Relaxed structures: P63/mmc WSe2(0001) on Pmc21 AlGaN2(100) [wurtzite (11-20)]

6 cells of WSe2(0001) on 2 of AlGaN2(100), with [1-100] along [010]; the film is strained by +2.8% and −4.9% in the plane and +1.0% along its normal. The learned potential PET-MAD placed the film on the substrate, for up to three pairs of terminations. DFT then relaxed up to 6 Å on each side of the interface, with the rest of the substrate held and the rest of the film rigid, and the same atoms of each slab alone.

The strained slab of P63/mmc WSe2(0001) alone (48 Se and 24 W atoms), relaxed in r2SCAN+rVV10:
72
Lattice="0 5.4351 0 -10.1755 0 0 0 0 38.4" pbc="T T F"
Se -6.916 0.951 7.533
Se -3.524 0.951 7.533
Se -0.132 0.951 7.533
Se -8.611 3.668 7.533
Se -5.22 3.668 7.533
Se -1.828 3.668 7.534
W -8.611 0.077 9.209
W -5.22 0.077 9.208
W -1.828 0.077 9.209
W -6.916 2.794 9.209
W -3.524 2.794 9.209
W -0.132 2.794 9.209
Se -6.915 0.951 10.883
Se -3.524 0.951 10.883
Se -0.132 0.951 10.883
Se -8.611 3.669 10.883
Se -5.22 3.669 10.883
Se -1.828 3.669 10.883
Se -8.609 1.76 14.15
Se -5.217 1.76 14.15
Se -1.825 1.76 14.15
Se -6.913 4.477 14.15
Se -3.521 4.477 14.15
Se -0.129 4.477 14.15
W -6.913 2.636 15.829
W -3.521 2.636 15.829
W -0.129 2.636 15.829
W -8.609 5.354 15.829
W -5.217 5.354 15.829
W -1.825 5.354 15.829
Se -8.609 1.759 17.507
Se -5.217 1.759 17.507
Se -1.825 1.759 17.507
Se -6.913 4.477 17.507
Se -3.521 4.477 17.507
Se -0.129 4.477 17.507
Se -6.914 2.636 20.765
Se -3.522 2.636 20.765
Se -0.13 2.636 20.765
Se -8.61 5.354 20.765
Se -5.218 5.354 20.765
Se -1.826 5.354 20.765
W -8.61 1.76 22.443
W -5.218 1.76 22.443
W -1.826 1.76 22.443
W -6.914 4.478 22.443
W -3.522 4.478 22.443
W -0.13 4.478 22.443
Se -6.914 2.637 24.121
Se -3.522 2.637 24.121
Se -0.13 2.637 24.121
Se -8.61 5.355 24.121
Se -5.218 5.355 24.121
Se -1.826 5.355 24.121
Se -8.599 1.768 27.464
Se -5.207 1.768 27.464
Se -1.816 1.768 27.464
Se -6.903 4.486 27.464
Se -3.511 4.486 27.464
Se -0.12 4.486 27.464
W -6.903 2.644 29.137
W -3.511 2.644 29.137
W -0.119 2.644 29.137
W -8.599 5.361 29.137
W -5.207 5.361 29.137
W -1.815 5.361 29.137
Se -8.596 1.765 30.814
Se -5.204 1.765 30.814
Se -1.813 1.765 30.814
Se -6.9 4.483 30.814
Se -3.509 4.483 30.814
Se -0.117 4.483 30.814

The interface (24 Al, 24 Ga, 48 N, 48 Se and 24 W atoms), relaxed in r2SCAN+rVV10:
168
Lattice="0 5.4351 0 -10.1755 0 0 0 0 57.6" pbc="T T F"
N -9.56 0.947 7.121
N -4.472 0.947 7.121
N -7.017 4.485 7.121
N -1.93 4.485 7.121
Ga -7.752 0.736 7.301
Ga -2.664 0.736 7.301
Ga -5.208 4.695 7.301
Ga -0.12 4.695 7.301
Al -10.172 1.836 8.629
Al -5.084 1.836 8.629
Al -7.631 3.597 8.628
Al -2.543 3.597 8.628
N -6.972 1.845 8.654
N -1.884 1.845 8.654
N -9.519 3.588 8.655
N -4.431 3.588 8.655
N -9.597 0.953 10.231
N -4.509 0.953 10.231
N -7.054 4.481 10.23
N -1.966 4.481 10.23
Ga -7.635 0.906 10.254
Ga -2.547 0.906 10.254
Ga -5.092 4.528 10.255
Ga -0.004 4.528 10.255
N -6.981 1.85 11.804
Al -5.09 1.818 11.806
N -1.894 1.85 11.804
Al -0.002 1.818 11.806
N -9.526 3.585 11.804
Al -7.634 3.617 11.805
N -4.438 3.585 11.804
Al -2.546 3.617 11.805
N -9.595 0.944 13.373
Ga -7.634 0.915 13.373
N -4.507 0.944 13.373
Ga -2.546 0.915 13.373
N -7.051 4.491 13.373
Ga -5.09 4.52 13.373
N -1.963 4.491 13.373
Ga -0.002 4.52 13.373
Al -5.088 1.816 14.944
Al 0 1.816 14.944
N -6.976 1.854 14.944
N -1.889 1.854 14.944
N -9.52 3.581 14.944
Al -7.632 3.619 14.944
N -4.433 3.581 14.944
Al -2.544 3.619 14.944
N -9.595 0.944 16.515
Ga -7.634 0.915 16.515
N -4.507 0.944 16.515
Ga -2.546 0.915 16.515
N -7.051 4.491 16.515
Ga -5.09 4.52 16.515
N -1.963 4.491 16.515
Ga -0.002 4.52 16.515
Al -5.088 1.816 18.085
Al 0 1.816 18.085
N -6.976 1.854 18.085
N -1.889 1.854 18.085
N -9.52 3.581 18.085
Al -7.632 3.619 18.085
N -4.433 3.581 18.085
Al -2.544 3.619 18.085
N -9.588 0.938 19.649
Ga -7.629 0.914 19.658
N -4.503 0.937 19.654
Ga -2.546 0.915 19.655
Ga -10.174 4.519 19.656
N -7.048 4.492 19.656
Ga -5.09 4.517 19.656
N -1.957 4.496 19.651
N -6.979 1.839 21.231
Al -5.085 1.816 21.215
N -1.893 1.843 21.225
Al 0.001 1.818 21.203
N -9.527 3.589 21.227
Al -7.633 3.61 21.216
N -4.434 3.587 21.224
Al -2.542 3.615 21.206
N -9.58 0.935 22.786
Ga -7.624 0.897 22.843
N -4.494 0.929 22.805
Ga -2.537 0.903 22.837
Ga -10.162 4.531 22.842
N -7.039 4.489 22.801
Ga -5.088 4.522 22.833
N -1.949 4.499 22.797
Al -5.188 1.949 24.198
Al -0.075 1.99 24.151
Al -7.695 3.457 24.207
Al -2.654 3.452 24.156
N -1.847 1.861 24.346
N -6.96 1.822 24.371
N -9.47 3.592 24.355
N -4.426 3.573 24.35
Se -6.973 3.8 27.232
Se -8.711 1.077 27.26
Se -5.214 1.073 27.25
Se -3.504 3.804 27.325
Se -0.224 3.81 27.328
Se -1.864 1.083 27.352
W -6.964 0.217 28.902
W -8.666 2.925 28.938
W -5.257 2.926 28.921
W -3.558 0.206 28.998
W -0.18 0.204 29.013
W -1.865 2.916 29.037
Se -8.62 1.089 30.624
Se -5.294 1.093 30.608
Se -6.955 3.813 30.583
Se -1.875 1.065 30.705
Se -3.603 3.79 30.665
Se -0.143 3.788 30.681
Se -6.961 1.772 33.978
Se -3.569 1.772 33.978
Se -0.177 1.772 33.978
Se -8.657 4.49 33.978
Se -5.265 4.49 33.978
Se -1.873 4.49 33.978
W -8.657 2.649 35.657
W -5.265 2.649 35.657
W -1.873 2.649 35.657
W -6.961 5.366 35.657
W -3.569 5.366 35.657
W -0.177 5.366 35.657
Se -6.961 1.772 37.335
Se -3.569 1.772 37.335
Se -0.177 1.772 37.335
Se -8.657 4.489 37.335
Se -5.265 4.489 37.335
Se -1.873 4.489 37.335
Se -8.658 2.649 40.593
Se -5.266 2.649 40.593
Se -1.874 2.649 40.593
Se -6.962 5.366 40.593
Se -3.57 5.366 40.593
Se -0.178 5.366 40.593
W -6.962 1.773 42.272
W -3.57 1.773 42.272
W -0.178 1.773 42.272
W -8.658 4.49 42.272
W -5.266 4.49 42.272
W -1.874 4.49 42.272
Se -8.658 2.65 43.95
Se -5.266 2.65 43.95
Se -1.874 2.65 43.95
Se -6.962 5.367 43.95
Se -3.57 5.367 43.95
Se -0.178 5.367 43.95
Se -6.951 1.781 47.293
Se -3.559 1.781 47.293
Se -0.168 1.781 47.293
Se -8.647 4.498 47.293
Se -5.255 4.498 47.293
Se -1.864 4.498 47.293
W -8.647 2.656 48.966
W -5.255 2.656 48.966
W -1.863 2.656 48.966
W -6.951 5.374 48.966
W -3.559 5.374 48.966
W -0.167 5.374 48.966
Se -6.948 1.778 50.643
Se -3.556 1.778 50.643
Se -0.165 1.778 50.643
Se -8.644 4.495 50.643
Se -5.252 4.495 50.643
Se -1.861 4.495 50.643
